Relaxed structures: HfZr5O6

In HfZr5O6, every O atom was replaced by C, N, S or Se. Each began in the structure of HfZr5O6, and the atoms and the lattice relaxed within its symmetry.

HfZr5O6 (P-62m), relaxed in optB86b-vdW (VASP):
{"group": "P-62m", "cell": {"a": 5.272, "c": 6.37}, "sites": [["Hf", "1a", 0, 0, 0], ["O", "3f", 0, 0.4005, 0], ["O", "3g", 0, 0.4065, 0.5], ["Zr", "1b", 0, 0, 0.5], ["Zr", "4h", "1/3", "2/3", 0.2506]]}

HfZr5O6 (P-62m), relaxed in TM (VASP):
{"group": "P-62m", "cell": {"a": 5.268, "c": 6.395}, "sites": [["Hf", "1a", 0, 0, 0], ["O", "3f", 0, 0.4013, 0], ["O", "3g", 0, 0.4079, 0.5], ["Zr", "1b", 0, 0, 0.5], ["Zr", "4h", "1/3", "2/3", 0.2505]]}

HfZr5O6 (P-62m), relaxed in r2SCAN+D3(BJ) (our DFT code):
{"group": "P-62m", "cell": {"a": 5.258, "c": 6.361}, "sites": [["Hf", "1a", 0, 0, 0], ["O", "3f", 0, 0.4008, 0], ["O", "3g", 0, 0.4062, 0.5], ["Zr", "1b", 0, 0, 0.5], ["Zr", "4h", "1/3", "2/3", 0.2505]]}

HfZr5O6 (P-62m), relaxed in HISS+SOC (our DFT code):
{"group": "P-62m", "cell": {"a": 5.247, "c": 6.344}, "sites": [["Hf", "1a", 0, 0, 0], ["O", "3f", 0, 0.4023, 0], ["O", "3g", 0, 0.4061, 0.5], ["Zr", "1b", 0, 0, 0.5], ["Zr", "4h", "1/3", "2/3", 0.2505]]}

HfZr5C6 (P6/mmm), unstable to distortion according to a learned potential, relaxed in r2SCAN (our DFT code):
{"group": "P6/mmm", "cell": {"a": 5.22, "c": 6.912}, "sites": [["C", "3f", 0, 0.5, 0], ["C", "3g", 0, 0.5, 0.5], ["Hf", "1a", 0, 0, 0], ["Zr", "1b", 0, 0, 0.5], ["Zr", "4h", "1/3", "2/3", 0.2495]]}

HfZr5C6 (P6/mmm), unstable to distortion according to a learned potential, relaxed in PBEsol (our DFT code):
{"group": "P6/mmm", "cell": {"a": 5.133, "c": 6.93}, "sites": [["C", "3f", 0, 0.5, 0], ["C", "3g", 0, 0.5, 0.5], ["Hf", "1a", 0, 0, 0], ["Zr", "1b", 0, 0, 0.5], ["Zr", "4h", "1/3", "2/3", 0.2495]]}

HfZr5C6 (P6/mmm), unstable to distortion according to a learned potential, relaxed in TM (VASP):
{"group": "P6/mmm", "cell": {"a": 5.148, "c": 6.974}, "sites": [["C", "3f", 0, 0.5, 0], ["C", "3g", 0, 0.5, 0.5], ["Hf", "1a", 0, 0, 0], ["Zr", "1b", 0, 0, 0.5], ["Zr", "4h", "1/3", "2/3", 0.2494]]}

HfZr5C6 (P6/mmm), unstable to distortion according to a learned potential, relaxed in r2SCAN+D3(BJ) (our DFT code):
{"group": "P6/mmm", "cell": {"a": 5.191, "c": 6.908}, "sites": [["C", "3f", 0, 0.5, 0], ["C", "3g", 0, 0.5, 0.5], ["Hf", "1a", 0, 0, 0], ["Zr", "1b", 0, 0, 0.5], ["Zr", "4h", "1/3", "2/3", 0.2495]]}

HfZr5C6 (P6/mmm), unstable to distortion according to a learned potential, relaxed in HISS+SOC (our DFT code):
{"group": "P6/mmm", "cell": {"a": 5.155, "c": 6.922}, "sites": [["C", "3f", 0, 0.5, 0], ["C", "3g", 0, 0.5, 0.5], ["Hf", "1a", 0, 0, 0], ["Zr", "1b", 0, 0, 0.5], ["Zr", "4h", "1/3", "2/3", 0.2494]]}

HfZr5N6 (P-62m), relaxed in TM (VASP):
{"group": "P-62m", "cell": {"a": 5.45, "c": 6.099}, "sites": [["Hf", "1a", 0, 0, 0], ["N", "3f", 0, 0.3924, 0], ["N", "3g", 0, 0.4044, 0.5], ["Zr", "1b", 0, 0, 0.5], ["Zr", "4h", "1/3", "2/3", 0.2502]]}

HfZr5N6 (P-62m), relaxed in r2SCAN+D3(BJ) (our DFT code):
{"group": "P-62m", "cell": {"a": 5.447, "c": 6.077}, "sites": [["Hf", "1a", 0, 0, 0], ["N", "3f", 0, 0.3927, 0], ["N", "3g", 0, 0.4038, 0.5], ["Zr", "1b", 0, 0, 0.5], ["Zr", "4h", "1/3", "2/3", 0.2503]]}

HfZr5N6 (P-62m), relaxed in HISS+SOC (our DFT code):
{"group": "P-62m", "cell": {"a": 5.407, "c": 6.139}, "sites": [["Hf", "1a", 0, 0, 0], ["N", "3f", 0, 0.4007, 0], ["N", "3g", 0, 0.4091, 0.5], ["Zr", "1b", 0, 0, 0.5], ["Zr", "4h", "1/3", "2/3", 0.2502]]}

HfZr5S6 (P-62m), relaxed in PBEsol (our DFT code):
{"group": "P-62m", "cell": {"a": 6.257, "c": 6.768}, "sites": [["Hf", "1a", 0, 0, 0], ["S", "3f", 0, 0.3883, 0], ["S", "3g", 0, 0.3913, 0.5], ["Zr", "1b", 0, 0, 0.5], ["Zr", "4h", "1/3", "2/3", 0.2507]]}

HfZr5S6 (P-62m), relaxed in TM (VASP):
{"group": "P-62m", "cell": {"a": 6.286, "c": 6.828}, "sites": [["Hf", "1a", 0, 0, 0], ["S", "3f", 0, 0.388, 0], ["S", "3g", 0, 0.3921, 0.5], ["Zr", "1b", 0, 0, 0.5], ["Zr", "4h", "1/3", "2/3", 0.2506]]}

HfZr5S6 (P-62m), relaxed in r2SCAN+D3(BJ) (our DFT code):
{"group": "P-62m", "cell": {"a": 6.296, "c": 6.808}, "sites": [["Hf", "1a", 0, 0, 0], ["S", "3f", 0, 0.3867, 0], ["S", "3g", 0, 0.3904, 0.5], ["Zr", "1b", 0, 0, 0.5], ["Zr", "4h", "1/3", "2/3", 0.2507]]}

HfZr5S6 (P-62m), relaxed in HISS+SOC (our DFT code):
{"group": "P-62m", "cell": {"a": 6.28, "c": 6.812}, "sites": [["Hf", "1a", 0, 0, 0], ["S", "3f", 0, 0.3882, 0], ["S", "3g", 0, 0.3907, 0.5], ["Zr", "1b", 0, 0, 0.5], ["Zr", "4h", "1/3", "2/3", 0.2507]]}

HfZr5Se6 (P-62m), unstable to distortion according to a learned potential, relaxed in PBEsol (our DFT code):
{"group": "P-62m", "cell": {"a": 6.594, "c": 6.981}, "sites": [["Hf", "1a", 0, 0, 0], ["Se", "3f", 0, 0.3861, 0], ["Se", "3g", 0, 0.3887, 0.5], ["Zr", "1b", 0, 0, 0.5], ["Zr", "4h", "1/3", "2/3", 0.2506]]}

HfZr5Se6 (P-62m), unstable to distortion according to a learned potential, relaxed in optB86b-vdW (VASP):
{"group": "P-62m", "cell": {"a": 6.65, "c": 7.038}, "sites": [["Hf", "1a", 0, 0, 0], ["Se", "3f", 0, 0.3854, 0], ["Se", "3g", 0, 0.3882, 0.5], ["Zr", "1b", 0, 0, 0.5], ["Zr", "4h", "1/3", "2/3", 0.2506]]}

HfZr5Se6 (P-62m), unstable to distortion according to a learned potential, relaxed in TM (VASP):
{"group": "P-62m", "cell": {"a": 6.612, "c": 7.04}, "sites": [["Hf", "1a", 0, 0, 0], ["Se", "3f", 0, 0.386, 0], ["Se", "3g", 0, 0.3896, 0.5], ["Zr", "1b", 0, 0, 0.5], ["Zr", "4h", "1/3", "2/3", 0.2506]]}

HfZr5Se6 (P-62m), unstable to distortion according to a learned potential, relaxed in r2SCAN+D3(BJ) (our DFT code):
{"group": "P-62m", "cell": {"a": 6.628, "c": 7.026}, "sites": [["Hf", "1a", 0, 0, 0], ["Se", "3f", 0, 0.3847, 0], ["Se", "3g", 0, 0.3879, 0.5], ["Zr", "1b", 0, 0, 0.5], ["Zr", "4h", "1/3", "2/3", 0.2505]]}

HfZr5Se6 (P-62m), unstable to distortion according to a learned potential, relaxed in HSE06 (our DFT code):
{"group": "P-62m", "cell": {"a": 6.623, "c": 7.034}, "sites": [["Hf", "1a", 0, 0, 0], ["Se", "3f", 0, 0.3864, 0], ["Se", "3g", 0, 0.3882, 0.5], ["Zr", "1b", 0, 0, 0.5], ["Zr", "4h", "1/3", "2/3", 0.2507]]}

HfZr5Se6 (P-62m), unstable to distortion according to a learned potential, relaxed in HISS+SOC (our DFT code):
{"group": "P-62m", "cell": {"a": 6.611, "c": 7.03}, "sites": [["Hf", "1a", 0, 0, 0], ["Se", "3f", 0, 0.386, 0], ["Se", "3g", 0, 0.3883, 0.5], ["Zr", "1b", 0, 0, 0.5], ["Zr", "4h", "1/3", "2/3", 0.2505]]}

HfZr5N6 (P-62m), held on the lattice of HfZr5O6, relaxed in r2SCAN (our DFT code):
{"group": "P-62m", "cell": {"a": 5.277, "c": 6.38}, "sites": [["Hf", "1a", 0, 0, 0], ["N", "3f", 0, 0.4042, 0], ["N", "3g", 0, 0.4184, 0.5], ["Zr", "1b", 0, 0, 0.5], ["Zr", "4h", "1/3", "2/3", 0.2503]]}

HfZr5N6 (P-62m), held on the lattice of HfZr5O6, relaxed in PBEsol (our DFT code):
{"group": "P-62m", "cell": {"a": 5.248, "c": 6.315}, "sites": [["Hf", "1a", 0, 0, 0], ["N", "3f", 0, 0.4056, 0], ["N", "3g", 0, 0.4167, 0.5], ["Zr", "1b", 0, 0, 0.5], ["Zr", "4h", "1/3", "2/3", 0.2502]]}

HfZr5N6 (P-62m), held on the lattice of HfZr5O6, relaxed in TM (VASP):
{"group": "P-62m", "cell": {"a": 5.269, "c": 6.392}, "sites": [["Hf", "1a", 0, 0, 0], ["N", "3f", 0, 0.405, 0], ["N", "3g", 0, 0.4235, 0.5], ["Zr", "1b", 0, 0, 0.5], ["Zr", "4h", "1/3", "2/3", 0.2502]]}

HfZr5N6 (P-62m), held on the lattice of HfZr5O6, relaxed in r2SCAN+D3(BJ) (our DFT code):
{"group": "P-62m", "cell": {"a": 5.258, "c": 6.362}, "sites": [["Hf", "1a", 0, 0, 0], ["N", "3f", 0, 0.405, 0], ["N", "3g", 0, 0.4198, 0.5], ["Zr", "1b", 0, 0, 0.5], ["Zr", "4h", "1/3", "2/3", 0.2503]]}

HfZr5N6 (P-62m), held on the lattice of HfZr5O6, relaxed in HISS+SOC (our DFT code):
{"group": "P-62m", "cell": {"a": 5.247, "c": 6.343}, "sites": [["Hf", "1a", 0, 0, 0], ["N", "3f", 0, 0.4066, 0], ["N", "3g", 0, 0.4222, 0.5], ["Zr", "1b", 0, 0, 0.5], ["Zr", "4h", "1/3", "2/3", 0.2505]]}
